Relaxed structures: WSi2N4 on BiITe

In the stack, the two sheets are strained by up to about 3% to share a cell.

The stack (Bi3I3N28Si14Te3W7), relaxed in r2SCAN+rVV10:
58
Lattice="7.6022 0 0 3.8011 6.5837 0 0 0 28.2945" pbc="T T F"
I 2.534 0 7.007
I 6.336 2.194 7.007
I 2.534 4.39 7.007
Bi 0 0 9.08
Bi 3.801 2.195 9.08
Bi 7.602 4.389 9.079
Te 5.067 0 10.78
Te 1.269 2.196 10.778
Te 5.067 4.387 10.78
N 3.566 0.798 14.318
N 8.454 1.737 14.325
N 5.74 2.677 14.317
N 3.025 3.619 14.316
N 7.912 4.559 14.315
N 5.197 5.501 14.321
N 10.086 6.44 14.32
Si 1.939 0.484 14.819
Si 6.826 1.424 14.818
Si 4.11 2.365 14.816
Si 8.998 3.305 14.817
Si 6.283 4.245 14.816
Si 3.569 5.186 14.817
Si 8.455 6.127 14.815
N 1.939 0.483 16.549
N 6.826 1.424 16.548
N 4.111 2.365 16.547
N 8.999 3.306 16.548
N 6.283 4.245 16.547
N 3.569 5.186 16.548
N 8.455 6.127 16.547
W 0.31 0.17 17.81
W 5.197 1.111 17.81
W 2.482 2.051 17.81
W 7.369 2.992 17.81
W 4.654 3.932 17.81
W 9.542 4.873 17.81
W 6.826 5.813 17.81
N 1.939 0.483 19.07
N 6.826 1.424 19.071
N 4.111 2.365 19.071
N 8.998 3.305 19.071
N 6.283 4.246 19.07
N 3.568 5.186 19.071
N 8.455 6.127 19.07
Si 1.939 0.483 20.803
Si 6.826 1.424 20.803
Si 4.111 2.365 20.804
Si 8.999 3.305 20.803
Si 6.284 4.245 20.803
Si 3.568 5.186 20.803
Si 8.455 6.127 20.803
N 3.568 0.797 21.303
N 8.455 1.738 21.302
N 5.74 2.678 21.302
N 3.025 3.619 21.303
N 7.913 4.559 21.302
N 5.197 5.499 21.302
N 10.084 6.44 21.302
